Relaxed surfaces of MnTiMg2N4 (P2/m)

Miller indices refer to the conventional cell with roughly a = 5.1 Å, b = 2.9 Å, c = 5.2 Å, beta = 109.0°. A slab's termination, or an adsorbate's site, needn't be the most stable one. Unless it was free, the lattice is the bulk crystal's, which may come from another functional.

A (10-1) slab (24 Mg, 12 Mn, 48 N and 12 Ti atoms), relaxed in PBEsol with the first 32 atoms held:
96
Lattice="6.6766 0 0 1.4605 10.5917 0 0 0 25.3334" pbc="T T F"
Mn 0.273 0.073 11.604
N 5.033 0.83 11.646
Mg 2.938 1.445 11.6
N 0.843 2.059 11.554
Mn 5.603 2.816 11.597
N 3.738 3.485 11.636
Mg 1.634 4.092 11.6
N 6.207 4.7 11.564
Mn 4.342 5.369 11.604
N 2.425 6.126 11.646
Mg 7.007 6.74 11.6
N 4.911 7.355 11.554
Mn 2.995 8.112 11.597
N 7.806 8.781 11.636
Mg 5.703 9.388 11.6
N 3.599 9.996 11.564
N 0.248 0.116 13.626
Ti 5.028 0.831 13.639
N 5.619 2.766 13.631
N 4.317 5.412 13.626
Ti 2.42 6.127 13.639
N 3.011 8.062 13.631
Mg 1.006 2.137 13.702
Mg 6.379 4.785 13.702
Mg 5.074 7.433 13.702
Mg 3.77 10.08 13.702
N 3.069 1.507 13.773
Ti 3.66 3.442 13.766
N 1.764 4.157 13.779
N 7.138 6.803 13.773
Ti 7.729 8.738 13.766
N 5.832 9.453 13.779
Mg 0.105 0.064 7.325
N 4.658 0.654 7.34
Mg 5.487 2.693 7.324
N 3.374 3.31 7.334
Mg 4.173 5.36 7.325
N 2.05 5.95 7.34
Mg 2.879 7.989 7.324
N 7.442 8.606 7.334
N 0.961 2.12 7.438
N 5.03 7.416 7.438
N 6.317 4.756 7.456
N 3.709 10.051 7.456
Mn 2.844 1.449 7.559
Mn 1.564 4.028 7.561
Mn 6.913 6.745 7.559
Mn 5.633 9.324 7.561
N 2.811 1.393 9.441
N 1.509 4.033 9.438
Ti 6.214 4.709 9.416
N 6.879 6.689 9.441
N 5.577 9.329 9.438
Ti 3.606 10.005 9.416
Mg 4.875 0.759 9.502
Ti 0.811 2.043 9.517
Mg 3.575 3.41 9.502
Mg 2.267 6.055 9.502
Ti 4.88 7.339 9.517
Mg 7.644 8.705 9.502
N 0.248 0.121 9.565
N 5.619 2.775 9.57
N 4.317 5.417 9.565
N 3.011 8.071 9.57
Mg 0.359 0.18 15.808
N 4.963 0.795 15.768
Mn 3.118 1.484 15.821
N 1.187 2.224 15.847
Mg 5.737 2.815 15.808
N 3.652 3.441 15.768
Mn 1.781 4.203 15.817
N 6.549 4.867 15.846
Mg 4.428 5.476 15.808
N 2.355 6.091 15.768
Mn 7.187 6.78 15.821
N 5.256 7.52 15.847
Mg 3.129 8.111 15.808
N 7.721 8.737 15.768
Mn 5.849 9.499 15.817
N 3.941 10.163 15.846
N 3.065 1.504 17.837
Ti 1.125 2.191 17.755
N 1.758 4.156 17.842
Ti 6.465 4.821 17.785
N 7.134 6.8 17.837
Ti 5.194 7.487 17.755
N 5.826 9.452 17.842
Ti 3.857 10.117 17.785
Mg 3.826 3.528 17.944
Mg 1.218 8.824 17.944
N 0.545 0.263 17.971
Mg 5.134 0.881 17.953
N 5.914 2.915 17.969
N 4.614 5.558 17.971
Mg 2.526 6.177 17.953
N 3.306 8.21 17.969

A (111) slab (40 Mg, 20 Mn, 80 N and 20 Ti atoms), relaxed in PBEsol:
160
Lattice="11.7519 0 0 -5.8829 12.0361 0 0 0 23.2786" pbc="T T F"
N -1.383 7.171 7.349
N 4.493 7.171 7.349
N 4.488 1.149 7.358
N 10.364 1.149 7.358
N 1.485 1.156 7.385
N 7.361 1.156 7.385
Mg 0.041 2.771 7.381
Mg 3 2.777 7.397
Mg 5.917 2.771 7.381
Mg 8.876 2.777 7.397
N 1.497 7.176 7.388
N 7.373 7.176 7.388
Mg -2.878 8.782 7.39
Mg 0.057 8.785 7.376
Mg 2.998 8.782 7.39
Mg 5.933 8.785 7.376
N -1.391 4.395 7.53
N 1.506 4.401 7.483
N 4.485 4.395 7.53
N 7.381 4.401 7.483
N -4.367 10.421 7.486
N -1.394 10.403 7.517
N 1.509 10.421 7.486
N 4.482 10.403 7.517
Ti -2.92 11.855 7.543
Ti 2.955 11.855 7.543
Mn 0.029 5.844 7.589
Ti 2.994 5.828 7.558
Mn 5.905 5.844 7.589
Ti 8.87 5.828 7.558
Mn 0.013 11.856 7.622
Mn 5.889 11.856 7.622
Mg 1.51 1.341 9.545
Mg 7.386 1.341 9.545
Mg 4.441 1.362 9.544
Mg 10.317 1.362 9.544
Ti 1.474 4.28 9.49
Ti 7.35 4.28 9.49
N -0.008 5.75 9.46
N 5.868 5.75 9.46
N 3.001 5.756 9.483
N 8.877 5.756 9.483
Mg -1.436 7.378 9.538
Mg 1.507 7.357 9.54
Mg 4.44 7.378 9.538
Mg 7.383 7.357 9.54
Ti -4.335 10.285 9.514
Ti 1.541 10.285 9.514
Mn -1.405 10.366 9.476
Mn 4.471 10.366 9.476
N -2.884 11.78 9.472
N -0.007 11.78 9.478
N 2.992 11.78 9.472
N 5.869 11.78 9.478
N 0.02 2.923 9.592
N 3.002 2.926 9.616
N 5.896 2.923 9.592
N 8.878 2.926 9.616
Mn -1.458 4.31 9.56
Mn 4.418 4.31 9.56
N -2.872 8.948 9.624
N 0.019 8.948 9.575
N 3.004 8.948 9.624
N 5.895 8.948 9.575
Mn 2.987 2.918 11.621
Mn 8.863 2.918 11.621
N -1.475 4.316 11.573
N 1.505 4.318 11.578
N 4.401 4.316 11.573
N 7.381 4.318 11.578
Mg 0.023 5.907 11.639
Mg 2.961 5.907 11.639
Mg 5.899 5.907 11.639
Mg 8.837 5.907 11.639
Ti -0.029 8.941 11.617
Ti 5.847 8.941 11.617
N -4.365 10.328 11.579
N -1.468 10.334 11.563
N 1.511 10.328 11.579
N 4.408 10.334 11.563
Mg -2.918 11.925 11.639
Mg 0.02 11.925 11.639
Mg 2.958 11.925 11.639
Mg 5.896 11.925 11.639
N 1.514 1.479 11.715
N 4.411 1.486 11.7
N 7.39 1.479 11.715
N 10.287 1.486 11.7
Ti 0.075 2.872 11.661
Ti 5.951 2.872 11.661
N -1.458 7.496 11.7
N 1.521 7.497 11.706
N 4.418 7.496 11.7
N 7.397 7.497 11.706
Mn -2.941 8.895 11.658
Mn 2.935 8.895 11.658
N 0.028 2.865 13.703
N 2.919 2.866 13.654
N 5.904 2.865 13.703
N 8.795 2.866 13.654
Mg 1.482 4.435 13.74
Mg 7.358 4.435 13.74
Mg -1.461 4.456 13.739
Mg 4.415 4.456 13.739
Mn 1.504 7.503 13.719
Mn 7.38 7.503 13.719
N -2.956 8.887 13.663
N 0.026 8.891 13.687
N 2.92 8.887 13.663
N 5.902 8.891 13.687
Mg -4.395 10.451 13.735
Mg -1.464 10.472 13.734
Mg 1.481 10.451 13.735
Mg 4.412 10.472 13.734
N 0.053 0.033 13.801
N 2.93 0.033 13.807
N 5.929 0.033 13.801
N 8.806 0.033 13.807
Mn 1.451 1.447 13.802
Mn 7.327 1.447 13.802
Ti 4.381 1.529 13.765
Ti 10.257 1.529 13.765
N -2.955 6.057 13.796
N 0.054 6.064 13.818
N 2.921 6.057 13.796
N 5.93 6.064 13.818
Ti -1.428 7.533 13.789
Ti 4.448 7.533 13.789
Mn 0.017 5.97 15.69
Ti 2.928 5.985 15.721
Mn 5.893 5.97 15.69
Ti 8.804 5.985 15.721
N 1.437 7.418 15.749
N 7.313 7.418 15.749
Mn -5.85 11.993 15.656
Ti -2.916 11.994 15.736
Mn 0.026 11.993 15.656
Ti 2.96 11.994 15.736
N 1.44 1.41 15.762
N 4.414 1.393 15.792
N 7.316 1.41 15.762
N 10.289 1.393 15.792
N -1.459 7.412 15.795
N 4.417 7.412 15.795
Mg -0.011 3.028 15.903
Mg 2.925 3.031 15.888
Mg 5.865 3.028 15.903
Mg 8.801 3.031 15.888
N -1.451 4.637 15.891
N 1.43 4.643 15.93
N 4.425 4.637 15.891
N 7.306 4.643 15.93
Mg -2.954 9.037 15.881
Mg 0.005 9.042 15.898
Mg 2.922 9.037 15.881
Mg 5.881 9.042 15.898
N -4.442 10.664 15.92
N -1.439 10.658 15.893
N 1.434 10.664 15.92
N 4.437 10.658 15.893
